Relaxed point defects in Mg2GeO4 (Fd-3m)

Each is one defect in a periodic cell, named by the atoms that it adds and removes. Nearby atoms may have rearranged, and its site needn't be the most stable one. Unless it was free, the lattice is the bulk crystal's, which may come from another functional.

Ge in place of one O atom (Ge13Mg24O47, charge -2), loosely relaxed in r2SCAN:
84
Lattice="8.2476 -4.1238 4.1238 8.2476 4.1238 -4.1238 4.1238 8.2476 4.1238" pbc="T T T"
Mg 10.153 3.778 -2.148
O 8.173 4.092 -2.08
Mg 4.104 2.052 -2.028
O 6.125 2.07 -2.002
Ge 10.4 6.233 -1.275
Ge 7.193 3.062 -0.997
Ge 11.914 7.728 -0.575
Mg 10.283 1.927 -0.06
O 12.332 2 -0.052
O 10.37 3.849 -0.112
O 8.005 6.279 -0.056
O 2.034 -0.01 0.011
Mg 8.207 -0.018 0.049
O 14.403 0.023 -0.003
Mg 2.035 2.015 0.034
O 8.235 2.021 0.016
O 4.072 2.069 0.041
Mg 4.127 4.121 0.042
O 6.174 4.143 -0.025
Mg 12.371 4.062 0.005
O 14.458 4.069 0.009
O 12.32 10.467 -0.014
O 6.147 -0.002 0.057
O 10.291 -0.049 0.06
O 12.628 5.989 0.167
O 10.153 8.45 0.154
Ge 9.439 5.303 0.756
Ge 13.242 9.047 0.845
Ge 13.326 0.999 1.028
Ge 5.122 1.049 1.078
O 8.387 4.202 1.909
O 4.358 4.317 1.943
Mg 16.242 1.975 2.026
Mg 8.285 2.119 2.025
Mg 6.329 4.196 2.006
O 16.523 8.229 2.047
O 14.356 10.078 1.956
Mg 16.435 10.255 2.028
O 10.292 -2.069 2.113
O 4.034 -0.002 2.058
O 8.257 -0.004 2.075
Mg 10.292 -0.025 2.106
O 12.33 -0.025 2.102
O 10.311 2.003 2.052
O 6.226 2.063 2.052
O 14.298 2.081 2.058
O 12.354 4.101 2.071
Mg 14.398 4.144 2.063
O 16.491 4.07 2.055
O 6.186 6.249 2.058
O 10.326 6.209 2.116
Mg 12.373 6.172 2.098
O 14.477 6.167 2.086
O 8.223 8.286 2.104
Mg 10.289 8.254 2.107
O 12.324 8.196 2.239
Ge 7.208 -1.057 3.071
Ge 11.302 3.088 3.076
Ge 7.224 7.216 3.106
Ge 15.464 7.235 3.096
O 6.406 4.055 4.028
Mg 8.326 4.138 4.034
Mg 8.214 -4.101 4.103
O 8.226 -2.092 4.13
Mg 6.293 2.032 4.131
O 8.325 2.037 4.095
O 12.32 2.076 4.131
Mg 14.326 2.096 4.137
O 10.313 4.132 4.142
O 14.391 4.159 4.114
O 8.264 6.193 4.14
Mg 10.294 6.194 4.108
O 10.319 -0.066 4.161
Mg 16.458 4.151 4.15
O 12.341 6.19 4.16
O 16.465 6.225 4.168
Mg 18.53 6.242 4.178
Ge 9.306 1.002 5.185
Ge 13.384 5.172 5.173
O 10.306 2.068 6.207
Mg 12.387 2.118 6.202
Mg 10.289 4.112 6.181
O 12.333 4.152 6.194
O 10.272 6.174 6.169

Ge in place of one O atom (Ge13Mg24O47, charge -4), loosely relaxed in r2SCAN:
84
Lattice="8.2476 -4.1238 4.1238 8.2476 4.1238 -4.1238 4.1238 8.2476 4.1238" pbc="T T T"
O 6.183 2.13 -2.077
Mg 10.247 3.837 -2.125
O 8.232 4.119 -2.076
Ge 10.767 6.268 -1.897
Ge 7.214 3.089 -1.017
Ge 11.78 7.689 -0.536
O 4.124 2.152 -0.259
Mg 10.253 1.976 -0.057
O 12.353 10.491 -0.052
O 14.443 0.036 -0.033
O 12.323 2.013 -0.011
O 8.229 2.054 0.032
O 10.294 3.949 0.034
Mg 4.135 4.123 0.015
Mg 12.333 4.114 -0.023
O 14.439 4.065 0.002
O 6.217 4.168 -0.021
O 8.197 6.206 -0.029
Mg 8.28 8.252 -0.004
Mg 8.089 0.032 0.07
O 6.006 0.075 0.128
O 10.177 8.469 0.241
O 12.614 6.021 0.264
Ge 13.189 9.037 0.84
Ge 9.342 5.18 0.929
Ge 13.398 1.041 1.014
Ge 4.759 1.219 1.247
O 4.37 4.367 1.929
Mg 10.31 0.014 2.012
O 12.36 0.028 2.036
O 10.269 2.034 2.029
Mg 16.482 2.039 2.025
O 14.439 2.073 2.047
O 8.307 4.133 2.014
Mg 14.409 4.127 2.036
O 6.243 6.233 2.019
O 8.206 8.277 2.046
O 14.311 10.096 1.977
Mg 16.419 10.17 2.038
O 4.074 -0.315 2.126
O 8.247 -0.01 2.051
O 6.206 2.08 2.099
Mg 8.215 2.063 2.065
Mg 6.268 4.144 2.052
O 12.366 4.09 2.079
O 16.44 4.113 2.07
O 10.285 6.197 2.084
Mg 12.358 6.181 2.135
O 14.451 6.162 2.122
O 16.542 8.204 2.05
Mg 10.239 8.325 2.196
O 12.261 8.199 2.276
Ge 7.173 -1.052 3.037
Ge 11.301 3.069 3.066
Ge 7.247 7.212 3.094
Ge 15.455 7.235 3.091
Mg 10.312 -2.065 3.931
O 10.334 0.042 3.979
Mg 8.251 -4.081 4.11
O 8.246 -2.069 4.059
Mg 6.259 2.035 4.144
O 8.312 2.006 4.142
O 12.38 2.093 4.091
Mg 14.428 2.06 4.116
O 6.381 4.058 4.089
Mg 8.305 4.082 4.078
O 10.309 4.132 4.123
O 14.434 4.12 4.082
O 8.245 6.131 4.108
O 12.301 6.19 4.147
O 16.506 6.227 4.114
Mg 18.582 6.245 4.138
Mg 10.234 6.264 4.138
O 6.184 8.25 4.084
O 14.396 8.229 4.138
Ge 13.387 5.152 5.099
Ge 9.356 0.933 5.182
O 14.432 6.208 6.079
Mg 16.518 6.218 6.097
O 10.342 2.067 6.184
Mg 12.432 2.122 6.175
Mg 10.326 4.093 6.158
O 12.373 4.143 6.162
O 10.292 6.106 6.16

Ge in place of one O atom (Ge13Mg24O47, charge +3, atomic moments summing to 0.9 μB), loosely relaxed in r2SCAN:
84
Lattice="8.2476 -4.1238 4.1238 8.2476 4.1238 -4.1238 4.1238 8.2476 4.1238" pbc="T T T"
Mg 10.271 4.002 -2.075
O 8.257 4.123 -2.077
O 10.345 2.049 -2.032
O 6.125 2.075 -2.014
Ge 7.224 3.083 -1.021
O 10.305 4.141 -0.057
O 8.261 6.185 -0.057
Ge 11.915 7.802 -0.089
O 6.166 0.002 0.031
O 8.251 2.034 -0.005
Mg 10.303 2.067 0.015
O 12.338 2.069 -0.023
O 6.19 4.124 0.007
Mg 12.351 4.104 0.016
O 14.42 4.103 0.002
Mg 14.482 6.137 0.031
Mg 6.194 6.187 0.007
O 12.364 10.331 -0.002
O 12.422 6.108 0.092
O 10.221 8.306 0.115
O 3.963 2.111 0.183
Ge 13.366 1.031 0.987
Ge 9.299 5.172 1.008
Ge 13.48 9.315 1.03
Ge 5.177 0.991 1.106
Ge 2.801 2.807 1.635
Mg 10.307 -0.009 1.954
O 12.326 -0.031 2.008
Mg 16.328 2.006 2.035
O 4.073 4.064 2.048
Mg 6.26 4.118 2.036
O 8.283 4.112 2.047
Mg 14.41 4.09 2.047
O 12.34 8.23 2.029
O 16.501 8.235 2.034
O 4.053 0.025 2.08
O 8.277 -0.019 2.085
O 10.303 2.003 2.076
O 14.368 2.036 2.07
O 6.192 2.071 2.085
Mg 8.262 2.05 2.054
O 16.518 4.037 2.062
O 12.358 4.088 2.061
O 6.161 6.149 2.054
Mg 12.374 6.088 2.138
O 14.432 6.144 2.063
O 10.306 6.218 2.064
O 8.175 8.292 2.102
Mg 16.505 10.286 2.071
Mg 10.193 8.27 2.164
Ge 7.189 -1.042 3.08
Ge 11.32 3.073 3.091
Ge 7.196 7.173 3.095
Ge 15.453 7.215 3.068
Mg 10.088 -2.298 3.682
Mg 12.477 0.094 3.942
O 8.216 -2.103 4.131
O 8.274 2.031 4.11
O 12.362 2.045 4.135
O 6.247 4.109 4.108
Mg 8.289 4.11 4.108
O 10.314 4.115 4.134
O 14.426 4.077 4.078
Mg 16.469 4.107 4.125
O 8.237 6.174 4.138
Mg 10.284 6.164 4.118
O 12.317 6.194 4.106
O 16.493 6.162 4.077
Mg 18.505 6.221 4.143
O 6.131 8.202 4.139
Mg 12.36 8.231 4.135
O 18.535 8.238 4.105
Mg 20.543 8.214 4.137
O 14.399 8.264 4.066
O 10.365 -0.172 4.304
Ge 13.362 5.114 5.049
Ge 9.237 1.049 5.215
O 14.441 6.209 5.986
Mg 16.469 6.203 6.076
O 10.333 2.041 6.201
Mg 12.374 2.108 6.157
Mg 10.3 4.123 6.176
O 12.38 4.143 6.191
O 10.286 6.182 6.17

Ge in place of one O atom (Ge13Mg24O47, charge +1, atomic moments summing to 0.6 μB), loosely relaxed in r2SCAN:
84
Lattice="8.2476 -4.1238 4.1238 8.2476 4.1238 -4.1238 4.1238 8.2476 4.1238" pbc="T T T"
Mg 10.201 3.869 -2.124
O 8.195 4.081 -2.08
O 6.11 2.068 -1.992
Ge 7.186 3.073 -0.99
Ge 11.632 7.509 -0.762
O 8.309 6.184 -0.098
O 6.165 0.02 0.03
Mg 8.255 0.007 0.012
O 10.316 0.018 0.002
O 8.257 2.057 0.022
Mg 10.321 2.061 0.027
O 12.361 2.07 0.004
O 6.158 4.121 0.021
O 10.316 4.123 -0.049
O 14.408 4.14 -0.004
Mg 12.353 4.167 0.015
Mg 8.289 8.236 -0.022
O 12.375 10.3 0.028
Mg 14.507 6.189 0.059
O 10.347 8.364 0.147
O 12.531 6.25 0.168
O 3.89 2.074 0.309
Ge 13.361 1.009 1.031
Ge 9.304 5.162 1.006
Ge 5.163 1.005 1.124
Ge 13.42 9.25 1.053
Ge 2.417 2.127 1.851
Mg 10.32 0.037 2.03
Mg 16.331 1.995 1.96
Mg 14.426 4.12 2.046
O 16.506 4.064 2.045
O 6.248 6.203 1.995
O 4.095 -0.052 2.1
O 8.243 -0.004 2.054
O 12.35 -0.026 2.098
O 6.199 2.076 2.101
Mg 8.259 2.062 2.076
O 10.306 2.064 2.051
O 14.378 2.056 2.064
O 8.28 4.126 2.056
O 12.37 4.142 2.062
Mg 6.266 4.165 2.061
O 4.314 4.319 2.124
O 10.308 6.211 2.054
Mg 12.396 6.191 2.116
O 14.46 6.165 2.104
O 16.519 8.239 2.057
O 8.25 8.301 2.076
Mg 10.292 8.28 2.127
O 12.361 8.255 2.097
O 14.466 10.222 2.106
Mg 16.503 10.269 2.082
Ge 7.135 -1.013 3.038
Ge 11.339 3.097 3.087
Ge 7.243 7.2 3.066
Ge 15.484 7.221 3.105
Mg 10.004 -2.202 3.708
O 8.102 -2.119 4.056
O 10.296 -0.036 4.067
Mg 14.439 2.048 4.1
O 8.275 2.061 4.129
O 12.375 2.073 4.127
O 6.23 4.126 4.136
Mg 8.276 4.12 4.128
O 10.312 4.131 4.126
O 14.457 4.087 4.075
O 8.248 6.182 4.135
Mg 10.284 6.179 4.105
O 12.328 6.204 4.104
O 16.522 6.168 4.113
Mg 18.545 6.212 4.148
O 6.123 8.185 4.056
O 18.525 8.226 4.116
Mg 20.547 8.19 4.134
Mg 12.339 0.037 4.174
Ge 13.379 5.117 5.042
Ge 9.303 1.005 5.158
O 14.444 6.205 5.995
O 10.264 6.173 6.136
Mg 16.472 6.205 6.123
O 10.343 2.04 6.194
Mg 12.434 2.138 6.176
Mg 10.307 4.111 6.168
O 12.377 4.15 6.177

Ge in place of one O atom (Ge13Mg24O47, charge +5, atomic moments summing to 0.7 μB), loosely relaxed in r2SCAN:
84
Lattice="8.2476 -4.1238 4.1238 8.2476 4.1238 -4.1238 4.1238 8.2476 4.1238" pbc="T T T"
Mg 10.296 3.983 -2.173
O 8.295 4.099 -2.141
O 10.411 2.086 -1.948
Ge 7.22 3.082 -1.079
Ge 12.264 8.166 -0.517
Ge 10.407 6.317 -0.342
O 6.228 4.161 -0.076
O 6.14 -0.009 0.044
O 12.342 2.039 -0.013
O 4.05 2.053 0.018
O 8.276 2.078 -0.032
Mg 12.456 4.009 0
O 14.443 4.093 0.011
O 10.286 4.302 -0.032
O 8.414 6.153 -0.046
O 12.267 6.343 -0.048
O 10.448 8.171 -0.039
O 12.358 10.019 0.037
Mg 8.206 -0.024 0.061
Mg 10.338 2.006 0.057
Ge 13.361 0.994 1.013
Ge 5.102 1.052 1.064
Ge 9.102 4.971 1.217
Ge 13.468 9.294 1.345
O 10.288 6.201 1.785
Mg 16.271 1.998 1.933
Mg 6.213 4.094 1.899
O 4.24 4.268 1.918
Mg 10.299 -0.008 2.043
O 12.331 -0.036 2.036
O 10.257 2.09 2.026
O 14.361 2.062 2.045
O 12.338 4.152 1.993
O 6.235 6.161 1.986
O 14.42 6.158 2.033
O 8.253 8.243 2.02
O 16.451 8.246 2.04
O 10.301 10.302 2.017
Mg 4.178 -2.072 2.082
O 6.17 -2.083 2.084
O 4.03 0.046 2.111
O 8.255 -0.027 2.064
Mg 8.218 1.954 2.101
O 6.154 2.07 2.102
O 16.557 3.999 2.116
Mg 14.416 4.108 2.052
O 12.301 8.196 2.097
O 8.131 3.972 2.198
Mg 12.416 6.136 2.152
Mg 10.242 8.313 2.178
Ge 11.318 3.106 3.047
Ge 7.227 -1.057 3.087
Ge 7.218 7.204 3.059
Ge 15.443 7.196 3.09
Mg 10.276 -2.102 3.918
O 12.339 2.051 4.04
O 8.28 -2.095 4.114
O 10.309 -0.088 4.141
Mg 12.346 -0.008 4.059
Mg 6.282 1.951 4.137
Mg 14.342 2.073 4.053
O 14.382 4.093 4.08
O 10.289 4.168 4.066
Mg 16.359 4.194 4.128
O 8.229 6.134 4.094
O 12.308 6.186 4.115
O 16.482 6.166 4.111
Mg 18.456 6.264 4.109
O 6.141 8.214 4.097
O 14.377 8.238 4.076
O 18.565 8.243 4.106
O 8.272 2.013 4.167
Mg 8.276 4.048 4.189
O 5.893 4.067 4.155
Mg 10.297 6.199 4.211
Ge 13.367 5.15 5.115
Ge 9.318 0.962 5.191
Mg 12.383 2.168 5.997
O 14.435 6.179 6.095
O 10.343 2.037 6.213
Mg 10.287 4.107 6.167
O 12.346 4.119 6.171
Mg 16.477 6.191 6.171
Mg 12.341 4.143 8.176

Ge in place of one O atom (Ge13Mg24O47, charge -1, atomic moments summing to 0.6 μB), loosely relaxed in r2SCAN:
84
Lattice="8.2476 -4.1238 4.1238 8.2476 4.1238 -4.1238 4.1238 8.2476 4.1238" pbc="T T T"
Mg 10.134 3.812 -2.172
Mg 4.115 2.059 -2.057
O 8.168 4.09 -2.087
O 6.13 2.069 -2.006
Ge 10.505 6.308 -1.618
Ge 7.19 3.061 -0.999
Ge 11.894 7.734 -0.525
O 10.293 4.029 -0.062
O 10.299 -0.014 0.048
O 14.393 0.04 -0.007
O 8.237 2.044 0.036
Mg 10.268 1.992 -0.04
O 4.075 2.067 0.012
O 12.311 2.06 -0.033
Mg 4.13 4.124 0.04
O 6.195 4.143 -0.001
Mg 12.357 4.111 0.017
O 14.444 4.075 0.014
O 8.192 6.191 -0.046
Mg 8.252 8.261 0.022
O 12.327 10.473 -0.02
O 6.14 -0.012 0.06
Mg 8.217 -0.016 0.059
O 12.591 6.031 0.181
O 10.185 8.429 0.162
Ge 13.236 9.067 0.872
Ge 13.323 1.028 1.023
Ge 9.314 5.171 0.953
Ge 5.11 1.05 1.066
O 10.3 2.036 2.049
Mg 16.268 1.954 1.99
O 8.309 4.123 2.023
O 4.329 4.307 1.958
O 6.222 6.22 2.039
O 14.344 10.121 1.988
Mg 16.425 10.267 2.04
O 8.257 -0.009 2.074
Mg 10.305 -0.004 2.078
O 12.339 -0.01 2.091
O 3.976 0.051 2.071
O 6.2 2.044 2.07
Mg 8.256 2.064 2.067
O 14.332 2.075 2.069
O 16.54 4.018 2.066
O 12.359 4.106 2.079
Mg 14.413 4.128 2.067
Mg 6.272 4.156 2.052
O 10.302 6.179 2.058
Mg 12.392 6.172 2.116
O 14.483 6.151 2.108
O 16.52 8.243 2.069
O 8.232 8.272 2.092
Mg 10.287 8.265 2.12
O 12.311 8.193 2.258
Ge 7.193 -1.049 3.066
Ge 11.317 3.083 3.092
Ge 7.226 7.211 3.102
Ge 15.466 7.237 3.109
Mg 10.263 -2.115 4.024
O 8.222 -2.094 4.099
O 10.32 -0.057 4.126
O 8.304 2.018 4.125
O 12.351 2.073 4.127
Mg 14.389 2.064 4.138
O 6.385 4.056 4.075
Mg 8.305 4.109 4.109
O 10.306 4.131 4.137
O 14.439 4.113 4.111
O 8.262 6.19 4.144
Mg 10.29 6.183 4.113
O 12.34 6.175 4.15
O 6.149 8.238 4.104
Mg 6.272 2.031 4.159
O 16.482 6.211 4.153
Mg 18.538 6.243 4.169
Ge 13.4 5.144 5.137
Ge 9.319 0.99 5.182
O 10.311 2.066 6.2
Mg 12.398 2.114 6.192
Mg 10.292 4.117 6.181
O 12.343 4.146 6.171
O 10.252 6.187 6.169
O 14.43 6.184 6.166
Mg 12.328 4.148 8.205

Ge in place of one O atom (Ge13Mg24O47, charge -3, atomic moments summing to 0.6 μB), loosely relaxed in r2SCAN:
84
Lattice="8.2476 -4.1238 4.1238 8.2476 4.1238 -4.1238 4.1238 8.2476 4.1238" pbc="T T T"
Mg 10.236 3.815 -2.165
O 6.183 2.131 -2.071
O 8.24 4.122 -2.079
Ge 10.872 6.249 -1.936
Ge 7.217 3.093 -1.019
Ge 11.79 7.704 -0.516
O 4.105 2.149 -0.255
O 12.348 10.484 -0.052
O 10.275 -0.004 0.023
O 14.434 0.04 -0.028
Mg 10.257 2.004 -0.047
O 12.319 2.023 -0.002
O 8.237 2.065 0.032
O 10.282 4.033 -0.004
Mg 4.141 4.126 0.004
Mg 12.344 4.103 -0.014
O 14.444 4.071 0.005
O 6.219 4.167 -0.018
Mg 6.194 6.181 -0.014
O 8.245 6.195 -0.043
Mg 8.283 8.253 -0.005
Mg 8.108 0.033 0.073
O 6.01 0.078 0.13
O 10.184 8.459 0.228
O 12.578 6.019 0.253
Ge 13.196 9.05 0.859
Ge 13.394 1.045 1.02
Ge 9.308 5.164 0.984
Ge 4.798 1.196 1.223
O 4.331 4.352 1.929
Mg 10.309 0.019 2.034
O 12.355 0.032 2.042
O 10.269 2.047 2.04
Mg 16.494 2.033 2.019
O 14.448 2.071 2.045
O 8.286 4.118 2.033
Mg 14.424 4.126 2.037
O 6.245 6.217 2.008
O 8.21 8.271 2.042
O 14.314 10.094 1.988
Mg 16.422 10.173 2.046
O 4.052 -0.304 2.129
O 8.254 -0.007 2.061
O 6.204 2.075 2.097
Mg 8.208 2.059 2.063
Mg 6.244 4.135 2.055
O 12.368 4.091 2.078
O 16.488 4.097 2.058
O 10.279 6.192 2.081
Mg 12.36 6.177 2.138
O 14.454 6.162 2.117
O 16.538 8.205 2.054
Mg 10.241 8.327 2.193
O 12.259 8.196 2.276
Ge 7.18 -1.049 3.046
Ge 11.309 3.077 3.075
Ge 7.247 7.202 3.083
Ge 15.448 7.242 3.098
Mg 10.3 -2.106 3.899
O 10.316 0.005 4.048
Mg 8.238 -4.085 4.102
O 8.254 -2.072 4.065
Mg 6.237 2.039 4.142
O 8.291 2.024 4.128
O 12.381 2.087 4.089
O 6.365 4.061 4.091
Mg 8.293 4.09 4.091
O 10.304 4.132 4.123
O 14.443 4.115 4.08
O 8.245 6.135 4.111
O 12.302 6.189 4.147
O 16.504 6.224 4.108
Mg 18.576 6.248 4.14
Mg 10.238 6.261 4.144
O 6.175 8.233 4.068
Ge 13.388 5.147 5.091
Ge 9.326 0.984 5.166
O 14.43 6.209 6.066
Mg 16.515 6.219 6.093
O 10.334 2.064 6.178
Mg 12.432 2.122 6.17
Mg 10.323 4.099 6.161
O 12.372 4.142 6.156
O 10.293 6.119 6.17

Ge in place of one Mg atom (Ge13Mg23O48, charge +2), relaxed in r2SCAN:
84
Lattice="8.2476 -4.1238 4.1238 8.2476 4.1238 -4.1238 4.1238 8.2476 4.1238" pbc="T T T"
O 8.256 4.128 -2.198
O 10.31 2.103 -2.062
O 10.312 6.179 -2.067
Mg 10.352 4.15 -2.026
Mg 8.282 6.221 -2.025
Ge 7.199 3.067 -1.048
Ge 11.354 7.209 -1.025
O 1.931 0.004 0.003
O 10.297 0.004 0.003
O 12.398 2.046 -0.014
Mg 2.104 2.097 0.027
O 4.127 2.057 -0.01
O 8.259 2.072 -0.022
Mg 10.32 2.06 0.004
O 6.199 4.13 -0.029
O 10.309 4.116 -0.01
Mg 12.382 4.119 0.002
O 14.454 4.097 0.007
Mg 6.188 6.184 -0.002
O 8.244 6.181 -0.003
O 12.385 6.169 0.003
Mg 8.245 8.244 0.004
O 10.315 8.253 0.003
O 12.366 10.444 -0.009
Ge 5.172 1.029 1.03
Ge 13.422 1.053 1.05
Ge 9.284 5.149 1.041
Ge 13.423 9.29 1.053
O 12.397 -0.011 2.047
O 10.308 2.052 2.048
Mg 6.189 4.113 2.049
O 12.386 4.12 2.047
O 12.361 8.265 2.05
O 10.311 10.305 2.017
O 10.313 -2.061 2.102
O 4.127 -0.012 2.056
O 8.261 -0.021 2.069
Mg 10.32 0.007 2.057
O 6.202 2.065 2.064
Mg 8.254 2.066 2.062
O 14.48 2.062 2.062
O 4.131 4.13 2.058
O 8.237 4.124 2.071
Mg 14.434 4.131 2.069
O 16.492 4.114 2.06
O 6.143 6.183 2.057
O 10.315 6.193 2.07
Mg 12.369 6.179 2.056
O 14.421 6.18 2.055
Mg 10.303 8.238 2.062
O 8.226 8.256 2.072
O 16.497 8.256 2.063
Mg 8.25 10.308 2.059
Ge 7.2 -1.045 3.066
Ge 11.339 3.095 3.078
Ge 7.202 7.193 3.069
Ge 15.451 7.216 3.088
O 8.258 -2.198 4.127
O 10.307 -0.008 4.116
Mg 12.378 0 4.115
Mg 6.188 2.061 4.121
O 8.238 2.076 4.116
O 12.379 2.064 4.122
O 6.169 4.148 4.112
Mg 8.24 4.126 4.116
O 10.314 4.129 4.128
O 14.424 4.115 4.147
Mg 18.519 6.148 4.091
O 8.225 6.198 4.133
Mg 10.302 6.185 4.114
O 12.364 6.173 4.14
O 16.496 6.187 4.129
Ge 4.125 8.247 4.122
O 10.327 8.24 4.116
Mg 12.374 8.246 4.121
O 18.691 8.241 4.115
Ge 9.269 1.036 5.144
Ge 13.424 5.178 5.166
Mg 12.342 2.024 6.144
Mg 10.272 4.094 6.144
O 10.311 2.066 6.186
O 10.312 6.142 6.18
Mg 8.25 6.184 6.183
O 12.367 4.117 6.318

Ge in place of one Mg atom (Ge13Mg23O48, charge +1, atomic moments summing to 0.9 μB), loosely relaxed in r2SCAN:
84
Lattice="8.2476 -4.1238 4.1238 8.2476 4.1238 -4.1238 4.1238 8.2476 4.1238" pbc="T T T"
O 10.314 2.081 -2.06
O 8.25 4.125 -2.105
O 10.308 6.178 -2.069
Mg 10.336 4.137 -2.039
Mg 8.265 6.209 -2.038
Ge 7.198 3.072 -1.019
Ge 11.348 7.213 -1.029
O 10.304 0.005 0.003
Mg 2.089 2.085 0.013
O 4.123 2.061 -0.01
O 8.255 2.054 0
Mg 10.311 2.061 0.002
O 12.37 2.069 -0.01
Mg 4.125 4.123 -0.002
O 6.179 4.13 0
O 10.312 4.116 -0.01
Mg 12.373 4.126 0.002
O 14.43 4.124 0.003
Mg 6.188 6.184 -0.002
O 8.244 6.185 -0.006
O 12.38 6.176 0.003
Mg 8.251 8.245 -0.003
O 10.311 8.253 0.002
O 12.372 10.349 -0.005
Ge 5.162 1.028 1.029
Ge 13.39 1.051 1.049
Ge 9.282 5.15 1.033
Ge 13.423 9.263 1.048
O 10.308 10.304 2.038
O 10.315 -2.059 2.08
O 4.122 -0.01 2.06
O 8.256 0.002 2.053
Mg 10.311 0.004 2.059
O 12.37 -0.008 2.068
O 6.196 2.063 2.063
Mg 8.252 2.065 2.062
O 10.307 2.056 2.053
O 14.456 2.065 2.064
O 4.131 4.13 2.058
Mg 6.188 4.117 2.059
O 8.241 4.12 2.067
O 12.382 4.125 2.051
Mg 14.435 4.127 2.059
O 16.492 4.115 2.061
O 6.167 6.18 2.055
O 10.316 6.189 2.066
Mg 12.371 6.18 2.056
O 14.427 6.181 2.055
Mg 10.312 8.241 2.059
O 12.367 8.243 2.066
O 8.253 8.253 2.05
O 16.501 8.255 2.058
Mg 8.25 10.308 2.059
Ge 7.199 -1.018 3.07
Ge 11.342 3.095 3.086
Ge 7.233 7.195 3.07
Ge 15.461 7.217 3.09
O 8.251 -2.104 4.124
O 10.312 -0.008 4.116
Mg 6.188 2.06 4.121
O 8.243 2.069 4.116
O 12.38 2.06 4.125
O 6.194 4.121 4.115
Mg 8.25 4.119 4.117
O 10.311 4.129 4.129
O 14.444 4.115 4.119
O 8.253 6.176 4.129
Mg 10.312 6.184 4.116
O 12.369 6.191 4.118
O 16.5 6.184 4.128
Mg 18.534 6.16 4.106
Ge 4.125 8.247 4.122
O 6.143 8.247 4.122
O 10.32 8.24 4.115
Mg 12.373 8.246 4.121
O 18.603 8.245 4.12
Ge 9.276 1.032 5.148
Ge 13.425 5.172 5.138
Mg 12.358 2.036 6.157
O 10.315 2.066 6.188
Mg 10.286 4.108 6.158
O 12.373 4.12 6.225
Mg 8.25 6.184 6.183
O 10.309 6.163 6.179
